Relaxed structures: R-3m Sb(0001) on Pm-3m CoGa(110)

8 cells of Sb(0001) on 11 of CoGa(110), with [1-210] along [2-21]; the film is strained by +1.4% and −5.0% in the plane and +2.6% along its normal. The learned potential PET-MAD placed the film on the substrate, for up to three pairs of terminations. DFT then relaxed up to 6 Å on each side of the interface, with the rest of the substrate held and the rest of the film rigid, and the same atoms of each slab alone.

The strained slab of R-3m Sb(0001) alone (Sb64), relaxed in r2SCAN+rVV10:
64
Lattice="2.8358 8.0208 0 -14.1789 4.0104 0 0 0 26.88" pbc="T T F"
Sb -5.983 2.977 6.825
Sb -1.729 3.979 6.825
Sb -13.072 4.982 6.825
Sb -8.818 5.984 6.825
Sb -4.565 6.987 6.825
Sb -0.311 7.99 6.825
Sb -11.654 8.992 6.825
Sb -7.4 9.995 6.825
Sb -3.608 2.356 8.363
Sb 0.646 3.358 8.363
Sb -10.697 4.361 8.363
Sb -6.444 5.363 8.363
Sb -2.19 6.366 8.363
Sb 2.064 7.369 8.363
Sb -9.28 8.371 8.363
Sb -5.026 9.374 8.363
Sb -1.212 1.771 10.755
Sb -8.302 3.776 10.755
Sb -4.048 4.779 10.755
Sb 0.205 5.782 10.755
Sb -11.138 6.784 10.755
Sb -6.884 7.787 10.755
Sb -2.63 8.79 10.755
Sb -9.72 10.795 10.755
Sb -5.926 3.164 12.283
Sb -1.673 4.167 12.283
Sb -13.016 5.169 12.283
Sb -8.762 6.172 12.283
Sb -4.508 7.174 12.283
Sb -0.255 8.177 12.283
Sb -11.598 9.18 12.283
Sb -7.344 10.182 12.283
Sb -3.57 2.461 14.604
Sb 0.684 3.464 14.604
Sb -10.659 4.466 14.604
Sb -6.405 5.469 14.604
Sb -2.152 6.472 14.604
Sb 2.102 7.474 14.604
Sb -9.241 8.477 14.604
Sb -4.988 9.479 14.604
Sb -1.193 1.85 16.137
Sb -8.282 3.855 16.137
Sb -4.029 4.858 16.137
Sb 0.225 5.86 16.137
Sb -11.118 6.863 16.137
Sb -6.864 7.866 16.137
Sb -2.611 8.868 16.137
Sb -9.7 10.873 16.137
Sb -5.881 3.284 18.52
Sb -1.627 4.286 18.52
Sb -12.97 5.289 18.52
Sb -8.717 6.292 18.52
Sb -4.463 7.294 18.52
Sb -0.209 8.297 18.52
Sb -11.552 9.299 18.52
Sb -7.299 10.302 18.52
Sb -3.507 2.662 20.055
Sb 0.746 3.665 20.055
Sb -10.597 4.668 20.055
Sb -6.343 5.67 20.055
Sb -2.089 6.673 20.055
Sb 2.164 7.675 20.055
Sb -9.179 8.678 20.055
Sb -4.925 9.681 20.055
